Relaxed structures: Ta7Ni6

In Ta7Ni6, every Ni atom was replaced by Pd or Pt. Each began in the structure of Ta7Ni6, and the atoms and the lattice relaxed within its symmetry.

Ta7Ni6 (R-3m), relaxed in PBEsol (our DFT code):
{"group": "R-3m", "cell": {"a": 4.871, "c": 26.662}, "sites": [["Ni", "18h", 0.0059, 0.503, 0.4117], ["Ta", "3a", 0, 0, 0], ["Ta", "6c", 0, 0, 0.1642], ["Ta", "6c", 0, 0, 0.3458], ["Ta", "6c", 0, 0, 0.4509]]}

Ta7Ni6 (R-3m), relaxed in vdW-DF3-opt1 (Quantum ESPRESSO):
{"group": "R-3m", "cell": {"a": 4.876, "c": 26.697}, "sites": [["Ni", "18h", 0.0059, 0.503, 0.4118], ["Ta", "3a", 0, 0, 0], ["Ta", "6c", 0, 0, 0.1641], ["Ta", "6c", 0, 0, 0.3458], ["Ta", "6c", 0, 0, 0.4509]]}

Ta7Ni6 (R-3m), relaxed in HSE06 (our DFT code):
{"group": "R-3m", "cell": {"a": 4.904, "c": 26.739}, "sites": [["Ni", "18h", 0.0053, 0.5027, 0.412], ["Ta", "3a", 0, 0, 0], ["Ta", "6c", 0, 0, 0.1647], ["Ta", "6c", 0, 0, 0.3422], ["Ta", "6c", 0, 0, 0.45]]}

Ta7Ni6 (R-3m), relaxed in HSE12s (our DFT code):
{"group": "R-3m", "cell": {"a": 4.901, "c": 26.667}, "sites": [["Ni", "18h", 0.0053, 0.5026, 0.412], ["Ta", "3a", 0, 0, 0], ["Ta", "6c", 0, 0, 0.165], ["Ta", "6c", 0, 0, 0.3419], ["Ta", "6c", 0, 0, 0.45]]}

Ta7Ni6 (R-3m), relaxed in AM05 (SIESTA):
{"group": "R-3m", "cell": {"a": 4.87, "c": 26.635}, "sites": [["Ni", "18h", 0.0058, 0.5029, 0.4115], ["Ta", "3a", 0, 0, 0], ["Ta", "6c", 0, 0, 0.1642], ["Ta", "6c", 0, 0, 0.346], ["Ta", "6c", 0, 0, 0.4509]]}

Ta7Pd6 (R-3m), relaxed in HSE06 (our DFT code):
{"group": "R-3m", "cell": {"a": 5.175, "c": 27.638}, "sites": [["Pd", "18h", 0.0042, 0.5021, 0.4119], ["Ta", "3a", 0, 0, 0], ["Ta", "6c", 0, 0, 0.164], ["Ta", "6c", 0, 0, 0.3463], ["Ta", "6c", 0, 0, 0.453]]}

Ta7Pd6 (R-3m), relaxed in HSE12s (our DFT code):
{"group": "R-3m", "cell": {"a": 5.17, "c": 27.615}, "sites": [["Pd", "18h", 0.004, 0.502, 0.4119], ["Ta", "3a", 0, 0, 0], ["Ta", "6c", 0, 0, 0.164], ["Ta", "6c", 0, 0, 0.3463], ["Ta", "6c", 0, 0, 0.453]]}

Ta7Pt6 (R-3m), relaxed in PBEsol (our DFT code):
{"group": "R-3m", "cell": {"a": 5.19, "c": 27.588}, "sites": [["Pt", "18h", 0.0041, 0.502, 0.4123], ["Ta", "3a", 0, 0, 0], ["Ta", "6c", 0, 0, 0.1645], ["Ta", "6c", 0, 0, 0.347], ["Ta", "6c", 0, 0, 0.4528]]}

Ta7Pt6 (R-3m), relaxed in vdW-DF3-opt1 (Quantum ESPRESSO):
{"group": "R-3m", "cell": {"a": 5.205, "c": 27.634}, "sites": [["Pt", "18h", 0.004, 0.502, 0.4125], ["Ta", "3a", 0, 0, 0], ["Ta", "6c", 0, 0, 0.1644], ["Ta", "6c", 0, 0, 0.347], ["Ta", "6c", 0, 0, 0.4529]]}

Ta7Pt6 (R-3m), relaxed in HSE06 (our DFT code):
{"group": "R-3m", "cell": {"a": 5.205, "c": 27.658}, "sites": [["Pt", "18h", 0.0046, 0.5023, 0.412], ["Ta", "3a", 0, 0, 0], ["Ta", "6c", 0, 0, 0.1642], ["Ta", "6c", 0, 0, 0.3471], ["Ta", "6c", 0, 0, 0.4526]]}

Ta7Pt6 (R-3m), relaxed in HSE12s (our DFT code):
{"group": "R-3m", "cell": {"a": 5.198, "c": 27.627}, "sites": [["Pt", "18h", 0.0046, 0.5023, 0.4119], ["Ta", "3a", 0, 0, 0], ["Ta", "6c", 0, 0, 0.1642], ["Ta", "6c", 0, 0, 0.3472], ["Ta", "6c", 0, 0, 0.4526]]}

Ta7Pt6 (R-3m), relaxed in AM05 (SIESTA):
{"group": "R-3m", "cell": {"a": 5.179, "c": 27.577}, "sites": [["Pt", "18h", 0.0041, 0.502, 0.4123], ["Ta", "3a", 0, 0, 0], ["Ta", "6c", 0, 0, 0.1644], ["Ta", "6c", 0, 0, 0.3471], ["Ta", "6c", 0, 0, 0.4529]]}

Ta7Pd6 (R-3m), held on the lattice of Ta7Ni6, relaxed in r2SCAN (our DFT code):
{"group": "R-3m", "cell": {"a": 4.897, "c": 26.76}, "sites": [["Pd", "18h", 0.0038, 0.5019, 0.4119], ["Ta", "3a", 0, 0, 0], ["Ta", "6c", 0, 0, 0.1645], ["Ta", "6c", 0, 0, 0.3486], ["Ta", "6c", 0, 0, 0.4539]]}

Ta7Pd6 (R-3m), held on the lattice of Ta7Ni6, relaxed in PBEsol (our DFT code):
{"group": "R-3m", "cell": {"a": 4.871, "c": 26.662}, "sites": [["Pd", "18h", 0.0036, 0.5018, 0.4119], ["Ta", "3a", 0, 0, 0], ["Ta", "6c", 0, 0, 0.1646], ["Ta", "6c", 0, 0, 0.3486], ["Ta", "6c", 0, 0, 0.4539]]}

Ta7Pd6 (R-3m), held on the lattice of Ta7Ni6, relaxed in HSE06 (our DFT code):
{"group": "R-3m", "cell": {"a": 4.904, "c": 26.739}, "sites": [["Pd", "18h", 0.0039, 0.502, 0.4119], ["Ta", "3a", 0, 0, 0], ["Ta", "6c", 0, 0, 0.1644], ["Ta", "6c", 0, 0, 0.3479], ["Ta", "6c", 0, 0, 0.4537]]}

Ta7Pd6 (R-3m), held on the lattice of Ta7Ni6, relaxed in HSE12s (our DFT code):
{"group": "R-3m", "cell": {"a": 4.901, "c": 26.667}, "sites": [["Pd", "18h", 0.0039, 0.502, 0.4118], ["Ta", "3a", 0, 0, 0], ["Ta", "6c", 0, 0, 0.1644], ["Ta", "6c", 0, 0, 0.3479], ["Ta", "6c", 0, 0, 0.4537]]}
